Relaxed structures: Cs2CoSeSF

A uniaxial stress strained Cs2CoSeSF along [11-20]. Positive strain is tensile. The atoms and the rest of the lattice relaxed, so that the only stress is the imposed one.

Cs2CoSeSF (started in Cm), relaxed in PBEsol (doubtful: it relaxed to a cell whose proportions differ from the given one's by over 8%):
{"group": "P3m1", "cell": {"a": 3.715, "c": 11.176}, "sites": [["Co", "1a", 0, 0, 0.0094], ["Cs", "1b", "1/3", "2/3", 0.6645], ["Cs", "1c", "2/3", "1/3", 0.3201], ["F", "1a", 0, 0, 0.4983], ["S", "1b", "1/3", "2/3", 0.0975], ["Se", "1c", "2/3", "1/3", 0.9101]]}

Cs2CoSeSF (Cm), relaxed in r2SCAN:
{"group": "Cm", "cell": {"a": 6.487, "b": 3.743, "c": 11.496, "beta": 90.05}, "sites": [["Co", "2a", 0.4998, 0.5, 0.0082], ["Cs", "2a", 0.1667, 0.5, 0.3237], ["Cs", "2a", 0.3336, 0, 0.663], ["F", "2a", 0.0001, 0, 0.498], ["S", "2a", 0.3333, 0, 0.1004], ["Se", "2a", 0.1665, 0.5, 0.9067]]}

Cs2CoSeSF (Cm), relaxed in r2SCAN+rVV10:
{"group": "Cm", "cell": {"a": 6.439, "b": 3.72, "c": 11.412, "beta": 90.05}, "sites": [["Co", "2a", 0.4998, 0.5, 0.0083], ["Cs", "2a", 0.167, 0.5, 0.6629], ["Cs", "2a", 0.3334, 0, 0.3242], ["F", "2a", 0.0001, 0, 0.4978], ["S", "2a", 0.1666, 0.5, 0.101], ["Se", "2a", 0.3331, 0, 0.9058]]}

Cs2CoSeSF (Cm), -1% uniaxial strain along [11-20], relaxed in HSE06:
6
Lattice="1.8501 -0.0079 3.2473 1.8519 0.0092 -3.2465 -0.0038 11.5463 -0.033" pbc="T T T"
F 1.85 5.76 -3.261
S 1.851 1.169 -1.082
Cs 1.849 7.663 -1.104
Se 1.847 10.46 1.049
Cs 1.85 3.73 1.074
Co 1.85 0.087 3.244

Cs2CoSeSF (Cm), -1% uniaxial strain along [11-20], relaxed in PBEsol (doubtful: it relaxed to a cell whose proportions differ from the given one's by over 8%):
{"group": "Cm", "cell": {"a": 6.456, "b": 3.678, "c": 11.196, "beta": 90.34}, "sites": [["Co", "2a", 0.0007, 0, 0.9907], ["Cs", "2a", 0.1665, 0.5, 0.3352], ["Cs", "2a", 0.333, 0, 0.6798], ["F", "2a", 0.4996, 0.5, 0.5017], ["S", "2a", 0.1661, 0.5, 0.9024], ["Se", "2a", 0.3341, 0, 0.0902]]}

Cs2CoSeSF (Cm), -1% uniaxial strain along [11-20], relaxed in r2SCAN:
{"group": "Cm", "cell": {"a": 6.507, "b": 3.707, "c": 11.515, "beta": 90.34}, "sites": [["Co", "2a", 0.0006, 0, 0.9917], ["Cs", "2a", 0.1668, 0.5, 0.337], ["Cs", "2a", 0.3328, 0, 0.6763], ["F", "2a", 0.4997, 0.5, 0.502], ["S", "2a", 0.166, 0.5, 0.8995], ["Se", "2a", 0.3343, 0, 0.0934]]}

Cs2CoSeSF (Cm), -1% uniaxial strain along [11-20], relaxed in r2SCAN+rVV10:
{"group": "Cm", "cell": {"a": 6.46, "b": 3.681, "c": 11.441, "beta": 90.35}, "sites": [["Co", "2a", 0.0005, 0, 0.9917], ["Cs", "2a", 0.1668, 0.5, 0.337], ["Cs", "2a", 0.3329, 0, 0.6759], ["F", "2a", 0.4997, 0.5, 0.5022], ["S", "2a", 0.166, 0.5, 0.8989], ["Se", "2a", 0.3342, 0, 0.0943]]}

Cs2CoSeSF (Cm), +1% uniaxial strain along [11-20], relaxed in HSE06:
{"group": "Cm", "cell": {"a": 6.461, "b": 3.777, "c": 11.5, "beta": 90.31}, "sites": [["Co", "2a", 0.0004, 0, 0.9919], ["Cs", "2a", 0.1663, 0.5, 0.6766], ["Cs", "2a", 0.3333, 0, 0.3367], ["F", "2a", 0.4997, 0.5, 0.5019], ["S", "2a", 0.3328, 0, 0.8993], ["Se", "2a", 0.1673, 0.5, 0.0936]]}

Cs2CoSeSF (Cm), +1% uniaxial strain along [11-20], relaxed in PBEsol (doubtful: it relaxed to a cell whose proportions differ from the given one's by over 8%):
{"group": "Cm", "cell": {"a": 6.414, "b": 3.753, "c": 11.145, "beta": 90.34}, "sites": [["Co", "2a", 0.0007, 0, 0.9909], ["Cs", "2a", 0.1663, 0.5, 0.6797], ["Cs", "2a", 0.3332, 0, 0.3352], ["F", "2a", 0.4996, 0.5, 0.5016], ["S", "2a", 0.3327, 0, 0.9028], ["Se", "2a", 0.1676, 0.5, 0.0898]]}

Cs2CoSeSF (Cm), +1% uniaxial strain along [11-20], relaxed in r2SCAN:
{"group": "Cm", "cell": {"a": 6.467, "b": 3.782, "c": 11.468, "beta": 90.33}, "sites": [["Co", "2a", 0.0005, 0, 0.9919], ["Cs", "2a", 0.1662, 0.5, 0.6761], ["Cs", "2a", 0.3334, 0, 0.3371], ["F", "2a", 0.4997, 0.5, 0.502], ["S", "2a", 0.3326, 0, 0.8997], ["Se", "2a", 0.1676, 0.5, 0.0932]]}

Cs2CoSeSF (Cm), +1% uniaxial strain along [11-20], relaxed in r2SCAN+rVV10:
{"group": "Cm", "cell": {"a": 6.419, "b": 3.755, "c": 11.393, "beta": 90.36}, "sites": [["Co", "2a", 0.0005, 0, 0.9918], ["Cs", "2a", 0.1661, 0.5, 0.6758], ["Cs", "2a", 0.3334, 0, 0.3371], ["F", "2a", 0.4997, 0.5, 0.5021], ["S", "2a", 0.3326, 0, 0.8991], ["Se", "2a", 0.1675, 0.5, 0.094]]}

Cs2CoSeSF (Cm), +2% uniaxial strain along [11-20], relaxed in HSE06:
{"group": "Cm", "cell": {"a": 6.445, "b": 3.814, "c": 11.476, "beta": 90.63}, "sites": [["Co", "2a", 0.4992, 0.5, 0.008], ["Cs", "2a", 0.1666, 0.5, 0.6632], ["Cs", "2a", 0.3339, 0, 0.3235], ["F", "2a", 0.0005, 0, 0.4981], ["S", "2a", 0.1677, 0.5, 0.1006], ["Se", "2a", 0.332, 0, 0.9065]]}

Cs2CoSeSF (Cm), +2% uniaxial strain along [11-20], relaxed in PBEsol:
6
Lattice="1.8932 0.02 3.1965 1.8967 -0.0202 -3.1965 -0.0085 11.1204 0.0652" pbc="T T T"
Co 1.895 0.08 -3.186
S 1.894 1.073 -1.067
Cs 1.893 7.386 -1.025
Cs 1.892 3.569 1.081
Se 1.885 10.13 1.137
F 1.89 5.562 3.223

Cs2CoSeSF (Cm), +2% uniaxial strain along [11-20], relaxed in r2SCAN:
{"group": "Cm", "cell": {"a": 6.446, "b": 3.819, "c": 11.446, "beta": 90.67}, "sites": [["Co", "2a", 0.0011, 0, 0.992], ["Cs", "2a", 0.1656, 0.5, 0.676], ["Cs", "2a", 0.3335, 0, 0.3371], ["F", "2a", 0.4993, 0.5, 0.5019], ["S", "2a", 0.3317, 0, 0.8998], ["Se", "2a", 0.1686, 0.5, 0.0931]]}

Cs2CoSeSF (Cm), +2% uniaxial strain along [11-20], relaxed in r2SCAN+rVV10:
{"group": "Cm", "cell": {"a": 6.399, "b": 3.792, "c": 11.368, "beta": 90.72}, "sites": [["Co", "2a", 0.001, 0, 0.9919], ["Cs", "2a", 0.1657, 0.5, 0.6757], ["Cs", "2a", 0.3336, 0, 0.3372], ["F", "2a", 0.4994, 0.5, 0.5021], ["S", "2a", 0.3319, 0, 0.8992], ["Se", "2a", 0.1685, 0.5, 0.094]]}

Cs2CoSeSF (Cm), +2% uniaxial strain along [11-20], other dimensions held, relaxed in HSE06:
6
Lattice="1.9063 0.0013 3.239 1.908 0 -3.238 -0.0042 11.521 -0.0023" pbc="T T T"
Co 1.908 0.093 -3.234
S 1.907 1.157 -1.08
Cs 1.905 7.641 -1.082
Cs 1.906 3.725 1.083
Se 1.903 10.449 1.076
F 1.904 5.741 3.234

Cs2CoSeSF (Cm), +2% uniaxial strain along [11-20], other dimensions held, relaxed in PBEsol:
6
Lattice="1.8938 0.0013 3.2178 1.8962 -0.0006 -3.2172 -0.0058 11.1711 -0.0012" pbc="T T T"
Co 1.895 0.1 -3.212
S 1.895 1.08 -1.076
Cs 1.892 7.427 -1.075
Cs 1.893 3.577 1.076
Se 1.889 10.176 1.073
F 1.891 5.57 3.212

Cs2CoSeSF (Cm), +2% uniaxial strain along [11-20], other dimensions held, relaxed in r2SCAN:
6
Lattice="1.9086 0.0013 3.243 1.9105 0 -3.2421 -0.0043 11.4911 -0.0022" pbc="T T T"
Co 1.911 0.093 -3.237
S 1.91 1.15 -1.085
Cs 1.906 7.616 -1.082
Cs 1.908 3.721 1.081
Se 1.906 10.427 1.081
F 1.906 5.725 3.238

Cs2CoSeSF (Cm), +2% uniaxial strain along [11-20], other dimensions held, relaxed in r2SCAN+rVV10:
{"group": "Cm", "cell": {"a": 6.439, "b": 3.792, "c": 11.418, "beta": 90.0}, "sites": [["Co", "2a", 0.0007, 0, 0.9919], ["Cs", "2a", 0.1668, 0.5, 0.6759], ["Cs", "2a", 0.3335, 0, 0.3372], ["F", "2a", 0.4995, 0.5, 0.502], ["S", "2a", 0.3329, 0, 0.8995], ["Se", "2a", 0.1668, 0.5, 0.0935]]}
